Relaxed structures from a DFT study of an adlayer of CH3C on Al-terminated γ-TiAl(110)

They can include metastable forms and reference structures, such as a clean host or a free molecule. Learned potentials proposed many of the starting structures, and made any amorphous part.

A slab (Al48C20H30Ti36), relaxed in rev-vdW-DF2 with the first 48 atoms held:
134
Lattice="12.1905 0 0 -4.0635 11.2331 0 0 0 25" pbc="T T F"
Al 0 1.404 6
Al 4.064 1.404 6
Al 8.127 1.404 6
Al 0 4.212 6
Al 4.064 4.212 6
Al 8.127 4.212 6
Al 0 7.021 6
Al 4.064 7.021 6
Al 8.127 7.021 6
Al 0 9.829 6
Al 4.064 9.829 6
Al 8.127 9.829 6
Ti 2.032 0 7.404
Ti 6.095 0 7.404
Ti 10.159 0 7.404
Ti 2.032 2.808 7.404
Ti 6.095 2.808 7.404
Ti 10.159 2.808 7.404
Ti -2.032 5.617 7.404
Ti 2.032 5.617 7.404
Ti 6.095 5.617 7.404
Ti -2.032 8.425 7.404
Ti 2.032 8.425 7.404
Ti 6.095 8.425 7.404
Al 0 1.404 8.808
Al 4.064 1.404 8.808
Al 8.127 1.404 8.808
Al 0 4.212 8.808
Al 4.064 4.212 8.808
Al 8.127 4.212 8.808
Al 0 7.021 8.808
Al 4.064 7.021 8.808
Al 8.127 7.021 8.808
Al 0 9.829 8.808
Al 4.064 9.829 8.808
Al 8.127 9.829 8.808
Ti 2.032 0 10.212
Ti 6.095 0 10.212
Ti 10.159 0 10.212
Ti 2.032 2.808 10.212
Ti 6.095 2.808 10.212
Ti 10.159 2.808 10.212
Ti -2.032 5.617 10.212
Ti 2.032 5.617 10.212
Ti 6.095 5.617 10.212
Ti -2.032 8.425 10.212
Ti 2.032 8.425 10.212
Ti 6.095 8.425 10.212
Al -0.023 1.402 11.629
Al 4.057 1.427 11.602
Al 0.008 4.236 11.634
Al 8.132 4.18 11.63
Al 0.009 6.998 11.614
Al 8.115 7.046 11.635
Al -0.027 9.818 11.569
Al 8.128 1.391 11.652
Al 4.073 4.236 11.688
Al 4.075 7.033 11.689
Al 4.08 9.829 11.661
Al 8.125 9.835 11.662
Ti 2.007 2.787 12.967
Ti 6.197 5.606 13.014
Ti 10.117 5.654 13.005
Ti 1.945 11.196 13.019
Ti 2.064 0.007 13.053
Ti 10.274 2.843 13.126
Ti -2.003 8.47 13.129
Ti 1.946 8.462 13.076
Ti 10.099 0.02 13.182
Ti 6.006 2.779 13.167
Ti 2.119 5.638 13.306
Ti 6.261 8.444 13.346
Al -0.019 9.822 14.246
Al 8.023 1.432 14.339
Al -0.02 6.969 14.328
Al 3.911 1.342 14.381
Al 0.011 1.452 14.411
Al 8.258 4.064 14.385
Al 0.137 4.283 14.377
Al 8.099 6.851 14.435
Al 4.176 7.106 14.385
Al 3.975 9.789 14.388
Al 8.225 10.008 14.448
Al 4.183 4.146 14.575
C 1.97 9.979 14.747
C 1.986 2.03 14.808
C -2.071 6.552 14.795
C -1.978 9.733 14.807
C 6.814 5.293 14.957
C 9.227 0.021 15.058
C 5.292 2.507 15.115
C 10.968 2.997 15.052
C 3.044 5.636 15.179
C 7.117 8.48 15.159
C 1.955 2.128 16.342
C -2.03 6.565 16.329
C -1.733 9.87 16.323
C 1.888 9.887 16.287
C 6.269 5.435 16.365
C 5.903 2.267 16.487
C 10.513 3.037 16.503
H 5.723 6.388 16.485
C 5.482 11.194 16.547
H 6.301 1.238 16.553
H 9.522 2.565 16.638
H 1.282 2.949 16.649
H 5.517 4.655 16.595
C 2.591 5.801 16.623
H 1.678 8.862 16.639
H -1.347 10.862 16.609
H 6.764 2.934 16.686
H -1.057 6.213 16.731
H 1.969 6.708 16.744
C 7.156 8.462 16.691
H -0.993 9.133 16.697
H 1.109 10.55 16.715
H 10.598 0.243 16.753
H 2.947 2.365 16.772
H 9.401 5.877 16.75
H -2.213 7.548 16.779
H 2.829 10.198 16.783
H 1.59 1.223 16.856
H 10.416 4.073 16.862
H 1.959 4.954 16.947
H -2.639 9.715 16.939
H 5.345 10.181 16.954
H 7.787 7.668 17.126
H 6.141 8.298 17.098
H 7.512 9.405 17.14
H 8.912 0.619 17.166
H 11.204 2.536 17.204
H 7.026 5.375 17.17
H 5.202 2.39 17.335
H 3.421 5.874 17.35

A slab (Al48C20H30Ti36), relaxed in rev-vdW-DF2 with the first 48 atoms held:
134
Lattice="12.1905 0 0 -4.0635 11.2331 0 0 0 25" pbc="T T F"
Al 0 1.404 6
Al 4.064 1.404 6
Al 8.127 1.404 6
Al 0 4.212 6
Al 4.064 4.212 6
Al 8.127 4.212 6
Al 0 7.021 6
Al 4.064 7.021 6
Al 8.127 7.021 6
Al 0 9.829 6
Al 4.064 9.829 6
Al 8.127 9.829 6
Ti 2.032 0 7.404
Ti 6.095 0 7.404
Ti 10.159 0 7.404
Ti 2.032 2.808 7.404
Ti 6.095 2.808 7.404
Ti 10.159 2.808 7.404
Ti -2.032 5.617 7.404
Ti 2.032 5.617 7.404
Ti 6.095 5.617 7.404
Ti -2.032 8.425 7.404
Ti 2.032 8.425 7.404
Ti 6.095 8.425 7.404
Al 0 1.404 8.808
Al 4.064 1.404 8.808
Al 8.127 1.404 8.808
Al 0 4.212 8.808
Al 4.064 4.212 8.808
Al 8.127 4.212 8.808
Al 0 7.021 8.808
Al 4.064 7.021 8.808
Al 8.127 7.021 8.808
Al 0 9.829 8.808
Al 4.064 9.829 8.808
Al 8.127 9.829 8.808
Ti 2.032 0 10.212
Ti 6.095 0 10.212
Ti 10.159 0 10.212
Ti 2.032 2.808 10.212
Ti 6.095 2.808 10.212
Ti 10.159 2.808 10.212
Ti -2.032 5.617 10.212
Ti 2.032 5.617 10.212
Ti 6.095 5.617 10.212
Ti -2.032 8.425 10.212
Ti 2.032 8.425 10.212
Ti 6.095 8.425 10.212
Al 4.043 1.406 11.573
Al 4.072 4.219 11.573
Al 8.127 6.983 11.573
Al 4.067 7.075 11.605
Al -0.006 9.793 11.598
Al 8.135 9.877 11.61
Al 0.003 1.415 11.694
Al 8.141 1.4 11.682
Al -0.015 4.223 11.663
Al 8.124 4.195 11.661
Al 0.004 7.014 11.658
Al 4.081 9.852 11.693
Ti 2.094 5.586 13.009
Ti -2.116 8.43 13.043
Ti 6.175 8.401 12.972
Ti 2.121 0.026 13.125
Ti 5.984 0.053 13.09
Ti 2.097 2.818 13.122
Ti 6.006 2.86 13.102
Ti 6.027 5.625 13.092
Ti 10.091 2.82 13.215
Ti -1.99 5.638 13.159
Ti 2.095 8.459 13.223
Ti 10.311 0.003 13.363
Al 4.068 1.409 14.256
Al 4.046 4.272 14.286
Al 8.093 6.959 14.279
Al 0.002 9.732 14.298
Al 8.202 9.709 14.337
Al 8.047 1.292 14.427
Al 0.033 4.25 14.438
Al 8.059 4.254 14.398
Al 0.146 7.058 14.374
Al 4.119 7.053 14.35
Al 4.229 9.869 14.437
Al 0.103 1.528 14.496
C 2.126 1.397 14.818
C 6.045 4.062 14.797
C 2.037 4.751 14.823
C 6.105 7.439 14.752
C -1.984 9.479 14.78
C 6.024 0.971 14.861
C 9.214 2.768 15.097
C -1.186 5.76 15.069
C 2.958 8.508 15.117
C 7.139 11.184 15.185
C 2.357 1.45 16.345
C 6.078 4.166 16.331
C 6.114 7.552 16.29
C -2.031 9.431 16.314
C 5.936 0.956 16.39
C 2.067 4.848 16.353
C -1.703 5.827 16.497
C 9.615 2.692 16.564
H 9.502 5.336 16.606
C 2.492 8.464 16.561
H 5.814 8.571 16.588
H 5.382 0.057 16.716
H 2.961 0.602 16.715
H 2.89 2.365 16.657
H 10.669 3.008 16.719
H 6.433 5.143 16.686
H 1.372 5.637 16.692
H 7.11 7.374 16.749
H 1.691 7.715 16.714
H -2.73 8.644 16.662
C 7.037 10.995 16.701
H 5.422 1.82 16.836
H 6.748 3.409 16.774
H 5.089 4.011 16.814
H 3.062 5.146 16.75
H -1.842 6.871 16.818
H 5.421 6.862 16.803
H -1.051 9.171 16.766
H -2.355 10.366 16.787
H 6.924 0.889 16.887
H 1.424 1.436 16.944
H 1.773 3.929 16.882
H 2.054 9.432 16.864
H 9.531 1.668 16.954
H 5.979 10.851 16.997
H 7.583 10.116 17.086
H 8.997 3.318 17.231
H -1.029 5.363 17.241
H 11.478 0.62 17.282
H 3.292 8.242 17.292

A slab (Al48C24H36Ti36), relaxed in rev-vdW-DF2 with the first 48 atoms held:
144
Lattice="12.1905 0 0 -4.0635 11.2331 0 0 0 25" pbc="T T F"
Al 0 1.404 6
Al 4.064 1.404 6
Al 8.127 1.404 6
Al 0 4.212 6
Al 4.064 4.212 6
Al 8.127 4.212 6
Al 0 7.021 6
Al 4.064 7.021 6
Al 8.127 7.021 6
Al 0 9.829 6
Al 4.064 9.829 6
Al 8.127 9.829 6
Ti 2.032 0 7.404
Ti 6.095 0 7.404
Ti 10.159 0 7.404
Ti 2.032 2.808 7.404
Ti 6.095 2.808 7.404
Ti 10.159 2.808 7.404
Ti -2.032 5.617 7.404
Ti 2.032 5.617 7.404
Ti 6.095 5.617 7.404
Ti -2.032 8.425 7.404
Ti 2.032 8.425 7.404
Ti 6.095 8.425 7.404
Al 0 1.404 8.808
Al 4.064 1.404 8.808
Al 8.127 1.404 8.808
Al 0 4.212 8.808
Al 4.064 4.212 8.808
Al 8.127 4.212 8.808
Al 0 7.021 8.808
Al 4.064 7.021 8.808
Al 8.127 7.021 8.808
Al 0 9.829 8.808
Al 4.064 9.829 8.808
Al 8.127 9.829 8.808
Ti 2.032 0 10.212
Ti 6.095 0 10.212
Ti 10.159 0 10.212
Ti 2.032 2.808 10.212
Ti 6.095 2.808 10.212
Ti 10.159 2.808 10.212
Ti -2.032 5.617 10.212
Ti 2.032 5.617 10.212
Ti 6.095 5.617 10.212
Ti -2.032 8.425 10.212
Ti 2.032 8.425 10.212
Ti 6.095 8.425 10.212
Al 8.122 1.339 11.572
Al -0.027 1.461 11.628
Al 8.105 4.278 11.62
Al -0.005 6.956 11.572
Al 4.037 7.077 11.629
Al -0.021 9.894 11.62
Al 4.067 4.141 11.662
Al 0.013 4.179 11.66
Al 4.076 9.796 11.66
Al 8.13 9.758 11.662
Al 4.084 1.442 11.8
Al 8.147 7.059 11.8
Ti 1.89 0.107 12.936
Ti 5.953 5.724 12.936
Ti 10.022 2.749 13.031
Ti 6.339 2.796 13.017
Ti 2.117 5.573 13.032
Ti -1.788 8.413 13.016
Ti 1.895 8.366 13.032
Ti 6.18 11.19 13.032
Ti 10.083 5.475 13.152
Ti 1.956 11.092 13.152
Al 8.119 1.237 14.233
Al -0.007 6.854 14.233
Al -0.101 4.234 14.332
Al 3.962 9.85 14.333
Al -0.137 1.413 14.419
Ti 2.208 2.655 14.449
Al 4.337 4.333 14.385
Al 3.926 7.029 14.419
Ti 6.272 8.272 14.448
Al 8.401 9.95 14.385
Al 7.684 4.524 14.461
Al -0.443 10.14 14.46
C 10.059 1.348 14.716
C 1.932 6.965 14.716
C 1.931 0.238 14.873
Al 4.953 1.623 14.883
C 5.994 5.855 14.873
Al 9.015 7.24 14.882
C 6.897 2.68 15.003
C -1.231 8.296 15.003
C 9.418 5.222 15.111
C 1.291 10.838 15.111
C 0.66 2.903 15.611
C 4.724 8.52 15.611
C 3.729 2.939 15.727
C 7.793 8.556 15.727
C 10.06 1.048 16.239
C 1.933 6.664 16.238
C 1.952 0.15 16.393
C 6.016 5.768 16.394
H 9.497 0.126 16.469
C 7.006 2.442 16.533
H 1.374 5.739 16.467
C -1.122 8.057 16.533
C 9.767 4.847 16.553
C 1.639 10.461 16.552
H 11.069 0.857 16.657
H 9.714 3.759 16.705
H 2.943 6.477 16.657
H 1.584 9.372 16.703
H -1.857 10.371 16.749
H 2.689 0.842 16.83
H 7.254 1.402 16.808
H 6.277 4.758 16.751
H -1.394 5.13 16.834
H 6.748 6.465 16.83
H -0.861 7.02 16.806
H 2.668 10.743 16.835
H 0.98 0.391 16.86
H 9.633 1.856 16.854
H 5.042 6.003 16.86
H 1.503 7.47 16.854
H 7.773 3.068 17.016
H -0.364 8.692 17.019
H 6.06 2.664 17.056
C 0.381 3.041 17.098
H -2.072 8.266 17.053
C 4.446 8.658 17.098
C 3.624 3.307 17.204
C 7.69 8.924 17.203
H 9.099 5.304 17.308
H 0.969 10.917 17.308
H -0.67 2.906 17.387
H 2.893 4.114 17.372
H 3.394 8.525 17.387
H 6.96 9.732 17.372
H 0.67 4.042 17.465
H 4.736 9.658 17.465
H 0.971 2.323 17.694
H 4.567 3.655 17.663
H 5.034 7.938 17.693
H 8.633 9.272 17.661
H 3.286 2.455 17.823
H 7.351 8.073 17.823

A slab (Al48C24H36Ti36), relaxed in rev-vdW-DF2 with the first 48 atoms held:
144
Lattice="12.1905 0 0 -4.0635 11.2331 0 0 0 25" pbc="T T F"
Al 0 1.404 6
Al 4.064 1.404 6
Al 8.127 1.404 6
Al 0 4.212 6
Al 4.064 4.212 6
Al 8.127 4.212 6
Al 0 7.021 6
Al 4.064 7.021 6
Al 8.127 7.021 6
Al 0 9.829 6
Al 4.064 9.829 6
Al 8.127 9.829 6
Ti 2.032 0 7.404
Ti 6.095 0 7.404
Ti 10.159 0 7.404
Ti 2.032 2.808 7.404
Ti 6.095 2.808 7.404
Ti 10.159 2.808 7.404
Ti -2.032 5.617 7.404
Ti 2.032 5.617 7.404
Ti 6.095 5.617 7.404
Ti -2.032 8.425 7.404
Ti 2.032 8.425 7.404
Ti 6.095 8.425 7.404
Al 0 1.404 8.808
Al 4.064 1.404 8.808
Al 8.127 1.404 8.808
Al 0 4.212 8.808
Al 4.064 4.212 8.808
Al 8.127 4.212 8.808
Al 0 7.021 8.808
Al 4.064 7.021 8.808
Al 8.127 7.021 8.808
Al 0 9.829 8.808
Al 4.064 9.829 8.808
Al 8.127 9.829 8.808
Ti 2.032 0 10.212
Ti 6.095 0 10.212
Ti 10.159 0 10.212
Ti 2.032 2.808 10.212
Ti 6.095 2.808 10.212
Ti 10.159 2.808 10.212
Ti -2.032 5.617 10.212
Ti 2.032 5.617 10.212
Ti 6.095 5.617 10.212
Ti -2.032 8.425 10.212
Ti 2.032 8.425 10.212
Ti 6.095 8.425 10.212
Al 4.091 1.475 11.594
Al 8.13 4.142 11.609
Al -0.06 6.993 11.633
Al 4.105 6.983 11.648
Al 8.126 7.075 11.567
Al 0.022 9.751 11.592
Al 8.105 9.894 11.648
Al 0.043 1.405 11.696
Al -0.001 4.25 11.693
Al 4.056 4.253 11.686
Al 4.064 9.833 11.689
Al 8.08 1.325 11.769
Ti 10.213 2.68 12.897
Ti 2.165 0.107 12.981
Ti 9.899 5.629 13.047
Ti 6.236 5.685 13.043
Ti 2.082 8.145 13.025
Ti -2.029 8.558 12.996
Ti 1.834 11.114 12.986
Ti 6.142 2.912 13.098
Ti 6.107 8.45 13.086
Ti 2.031 2.953 13.266
Al 4.159 1.484 14.275
Al 8.197 7.161 14.261
Ti 10.068 0.172 14.448
Al 8.447 3.846 14.399
Al -0.478 6.959 14.386
Al 0.301 9.537 14.368
Al 3.872 9.65 14.395
Al 8.393 9.84 14.388
Al -0.653 4.241 14.455
Al 4.199 4.209 14.457
Al 4.199 6.984 14.524
C 2.275 1.029 14.733
Al 0.234 1.578 14.664
C 6.246 7.094 14.725
Al 7.295 1.117 14.785
C 10.134 2.506 14.833
C 1.347 7.668 14.901
C -1.545 8.864 14.936
C 9.266 5.598 15.01
C 1.318 11.232 14.986
C 6.733 3.096 15.075
Ti 1.768 5.46 15.056
C 0.991 3.484 15.203
C 7.58 11.157 15.634
C 4.488 11.095 15.699
C 3.617 5.534 15.851
C 2.358 0.97 16.257
C 6.369 7.307 16.251
C 10.094 2.608 16.361
C 1.646 7.712 16.393
C 6.385 3.378 16.535
C 9.306 5.713 16.544
H 7.142 8.06 16.505
C -1.699 8.739 16.456
C 1.394 11.132 16.514
H 2.652 8.128 16.613
H -1.569 11.164 16.57
H 3.191 1.556 16.691
C 1.325 3.725 16.664
H 5.445 7.709 16.71
H 1.459 1.32 16.79
H 10.683 1.818 16.847
H 9.071 2.503 16.766
H 5.346 3.081 16.79
H 10.492 3.562 16.751
H 6.459 4.451 16.766
H 6.627 6.391 16.803
H -1.271 7.79 16.828
H -2.752 8.737 16.79
H 2.013 10.275 16.817
H 1.428 4.834 16.927
H -1.838 5.649 16.915
H 1.63 6.704 16.89
H 8.917 6.662 16.939
H 5.913 0.786 16.998
H 2.268 3.295 17.025
H 0.9 8.278 16.977
H -1.189 9.521 17.044
H 0.415 11.007 17.003
H 8.744 4.924 17.07
C 7.75 10.855 17.122
C 4.578 10.847 17.201
H 7.038 2.861 17.265
C 3.971 5.548 17.332
H 0.512 3.436 17.353
H 5.064 9.881 17.418
H 7.183 9.956 17.412
H -3.404 10.686 17.45
H 5.043 5.514 17.561
H 9.243 0.382 17.716
H 3.609 10.824 17.725
H 11.43 0.432 17.771
H 3.582 6.449 17.843
H 3.536 4.677 17.856

A slab (Al48C24H36Ti36), relaxed in rev-vdW-DF2 with the first 48 atoms held:
144
Lattice="12.1905 0 0 -4.0635 11.2331 0 0 0 25" pbc="T T F"
Al 0 1.404 6
Al 4.064 1.404 6
Al 8.127 1.404 6
Al 0 4.212 6
Al 4.064 4.212 6
Al 8.127 4.212 6
Al 0 7.021 6
Al 4.064 7.021 6
Al 8.127 7.021 6
Al 0 9.829 6
Al 4.064 9.829 6
Al 8.127 9.829 6
Ti 2.032 0 7.404
Ti 6.095 0 7.404
Ti 10.159 0 7.404
Ti 2.032 2.808 7.404
Ti 6.095 2.808 7.404
Ti 10.159 2.808 7.404
Ti -2.032 5.617 7.404
Ti 2.032 5.617 7.404
Ti 6.095 5.617 7.404
Ti -2.032 8.425 7.404
Ti 2.032 8.425 7.404
Ti 6.095 8.425 7.404
Al 0 1.404 8.808
Al 4.064 1.404 8.808
Al 8.127 1.404 8.808
Al 0 4.212 8.808
Al 4.064 4.212 8.808
Al 8.127 4.212 8.808
Al 0 7.021 8.808
Al 4.064 7.021 8.808
Al 8.127 7.021 8.808
Al 0 9.829 8.808
Al 4.064 9.829 8.808
Al 8.127 9.829 8.808
Ti 2.032 0 10.212
Ti 6.095 0 10.212
Ti 10.159 0 10.212
Ti 2.032 2.808 10.212
Ti 6.095 2.808 10.212
Ti 10.159 2.808 10.212
Ti -2.032 5.617 10.212
Ti 2.032 5.617 10.212
Ti 6.095 5.617 10.212
Ti -2.032 8.425 10.212
Ti 2.032 8.425 10.212
Ti 6.095 8.425 10.212
Al 8.122 1.34 11.572
Al -0.027 1.461 11.628
Al 8.105 4.278 11.619
Al -0.005 6.956 11.572
Al 4.037 7.078 11.628
Al -0.021 9.895 11.619
Al 4.067 4.142 11.662
Al 0.013 4.179 11.66
Al 4.076 9.796 11.66
Al 8.13 9.758 11.662
Al 4.084 1.443 11.8
Al 8.147 7.059 11.799
Ti 1.89 0.108 12.936
Ti 5.953 5.725 12.936
Ti 6.339 2.798 13.015
Ti 10.022 2.75 13.031
Ti 2.117 5.574 13.033
Ti -1.788 8.414 13.015
Ti 1.895 8.367 13.031
Ti 6.18 11.191 13.033
Ti 10.083 5.476 13.15
Ti 1.956 11.093 13.15
Al 8.119 1.239 14.232
Al -0.008 6.855 14.232
Al -0.103 4.235 14.333
Al 3.961 9.851 14.333
Al -0.138 1.414 14.419
Ti 2.209 2.655 14.449
Al 4.337 4.335 14.385
Al 3.926 7.03 14.419
Ti 6.272 8.272 14.449
Al 8.401 9.951 14.385
Al 7.684 4.525 14.459
Al -0.442 10.141 14.46
C 10.058 1.35 14.716
C 1.931 6.966 14.716
C 1.933 0.239 14.873
Al 4.953 1.624 14.882
C 5.996 5.856 14.873
Al 9.017 7.241 14.882
C 6.896 2.681 15.002
C -1.23 8.297 15.002
C 9.42 5.222 15.11
C 1.293 10.838 15.11
C 0.659 2.904 15.611
C 4.723 8.521 15.611
C 3.73 2.939 15.727
C 7.793 8.556 15.727
C 10.058 1.052 16.238
C 1.933 6.668 16.239
C 1.952 0.152 16.394
C 6.016 5.769 16.394
H 9.496 0.13 16.469
C 7.004 2.441 16.532
H 1.371 5.745 16.47
C -1.123 8.057 16.532
C 9.766 4.848 16.552
C 1.639 10.463 16.552
H 11.067 0.862 16.657
H 9.709 3.76 16.706
H 2.942 6.479 16.657
H 1.583 9.375 16.704
H 2.683 0.85 16.831
H 7.262 1.404 16.805
H 6.278 4.759 16.751
H -1.394 5.128 16.834
H 6.746 6.467 16.83
H -0.86 7.021 16.805
H -1.85 10.375 16.751
H 2.669 10.745 16.834
H 0.977 0.386 16.858
H 9.631 1.86 16.853
H 5.041 6.003 16.859
H 1.505 7.476 16.853
H 7.763 3.075 17.018
H -0.366 8.693 17.02
H 6.054 2.653 17.052
C 0.383 3.041 17.099
H -2.074 8.264 17.052
C 4.447 8.659 17.098
C 3.626 3.308 17.203
C 7.69 8.925 17.203
H 9.097 5.308 17.306
H 0.97 10.922 17.306
H -0.669 2.91 17.388
H 2.897 4.117 17.372
H 3.395 8.528 17.388
H 6.961 9.734 17.372
H 0.674 4.042 17.465
H 4.738 9.659 17.465
H 0.97 2.321 17.693
H 4.57 3.655 17.661
H 5.034 7.938 17.693
H 8.634 9.271 17.661
H 3.287 2.457 17.823
H 7.351 8.074 17.823

A slab (Al48C24H36Ti36), relaxed in rev-vdW-DF2 with the first 48 atoms held:
144
Lattice="12.1905 0 0 -4.0635 11.2331 0 0 0 25" pbc="T T F"
Al 0 1.404 6
Al 4.064 1.404 6
Al 8.127 1.404 6
Al 0 4.212 6
Al 4.064 4.212 6
Al 8.127 4.212 6
Al 0 7.021 6
Al 4.064 7.021 6
Al 8.127 7.021 6
Al 0 9.829 6
Al 4.064 9.829 6
Al 8.127 9.829 6
Ti 2.032 0 7.404
Ti 6.095 0 7.404
Ti 10.159 0 7.404
Ti 2.032 2.808 7.404
Ti 6.095 2.808 7.404
Ti 10.159 2.808 7.404
Ti -2.032 5.617 7.404
Ti 2.032 5.617 7.404
Ti 6.095 5.617 7.404
Ti -2.032 8.425 7.404
Ti 2.032 8.425 7.404
Ti 6.095 8.425 7.404
Al 0 1.404 8.808
Al 4.064 1.404 8.808
Al 8.127 1.404 8.808
Al 0 4.212 8.808
Al 4.064 4.212 8.808
Al 8.127 4.212 8.808
Al 0 7.021 8.808
Al 4.064 7.021 8.808
Al 8.127 7.021 8.808
Al 0 9.829 8.808
Al 4.064 9.829 8.808
Al 8.127 9.829 8.808
Ti 2.032 0 10.212
Ti 6.095 0 10.212
Ti 10.159 0 10.212
Ti 2.032 2.808 10.212
Ti 6.095 2.808 10.212
Ti 10.159 2.808 10.212
Ti -2.032 5.617 10.212
Ti 2.032 5.617 10.212
Ti 6.095 5.617 10.212
Ti -2.032 8.425 10.212
Ti 2.032 8.425 10.212
Ti 6.095 8.425 10.212
Al 4.091 1.475 11.594
Al 8.13 4.142 11.609
Al -0.06 6.993 11.633
Al 4.105 6.984 11.648
Al 8.126 7.075 11.567
Al 0.022 9.751 11.592
Al 8.104 9.895 11.649
Al 0.044 1.405 11.697
Al -0.001 4.25 11.693
Al 4.056 4.253 11.686
Al 4.063 9.833 11.689
Al 8.08 1.325 11.77
Ti 10.214 2.68 12.897
Ti 2.166 0.107 12.982
Ti 9.9 5.629 13.046
Ti 6.236 5.686 13.044
Ti 2.081 8.144 13.025
Ti -2.03 8.558 12.995
Ti 1.834 11.114 12.985
Ti 6.142 2.913 13.099
Ti 6.107 8.451 13.086
Ti 2.03 2.954 13.267
Al 4.16 1.484 14.275
Al 8.197 7.16 14.261
Ti 10.067 0.172 14.45
Al 8.447 3.846 14.4
Al -0.478 6.96 14.384
Al 0.3 9.537 14.368
Al 3.872 9.65 14.395
Al 8.393 9.839 14.389
Al -0.656 4.244 14.457
Al 4.199 4.21 14.458
Al 4.198 6.984 14.524
C 2.276 1.032 14.733
Al 0.234 1.579 14.664
C 6.245 7.091 14.725
Al 7.294 1.116 14.785
C 10.133 2.506 14.833
C 1.346 7.669 14.901
C -1.547 8.866 14.935
C 9.267 5.597 15.01
C 1.318 11.231 14.986
C 6.732 3.095 15.077
Ti 1.767 5.464 15.059
C 0.989 3.487 15.202
C 7.581 11.158 15.634
C 4.488 11.095 15.7
C 3.615 5.535 15.852
C 2.36 0.975 16.257
C 6.365 7.307 16.25
C 10.093 2.606 16.361
C 1.645 7.713 16.393
C 6.386 3.377 16.537
C 9.306 5.716 16.544
H 7.135 8.063 16.505
C -1.702 8.742 16.455
C 1.392 11.13 16.514
H 2.649 8.131 16.613
H -1.568 11.169 16.572
H 3.193 1.56 16.69
C 1.32 3.729 16.664
H 5.44 7.706 16.709
H 1.46 1.327 16.788
H 10.688 1.822 16.848
H 9.071 2.493 16.766
H 5.347 3.082 16.794
H 10.483 3.563 16.752
H 6.463 4.45 16.769
H 6.626 6.393 16.804
H -1.273 7.794 16.827
H -2.756 8.736 16.787
H 2.012 10.274 16.816
H 1.417 4.838 16.928
H -1.839 5.654 16.917
H 1.632 6.704 16.889
H 8.916 6.666 16.936
H 5.909 0.784 17
H 2.263 3.302 17.028
H 0.898 8.276 16.977
H -1.196 9.525 17.044
H 0.413 11.003 17.002
H 8.744 4.927 17.071
C 7.753 10.856 17.121
C 4.576 10.846 17.202
H 7.041 2.859 17.266
C 3.97 5.55 17.333
H 0.506 3.437 17.352
H 5.057 9.877 17.419
H 7.189 9.954 17.412
H -3.401 10.69 17.449
H 5.042 5.504 17.561
H 9.245 0.378 17.717
H 3.608 10.828 17.726
H 11.429 0.431 17.771
H 3.592 6.457 17.842
H 3.525 4.686 17.86
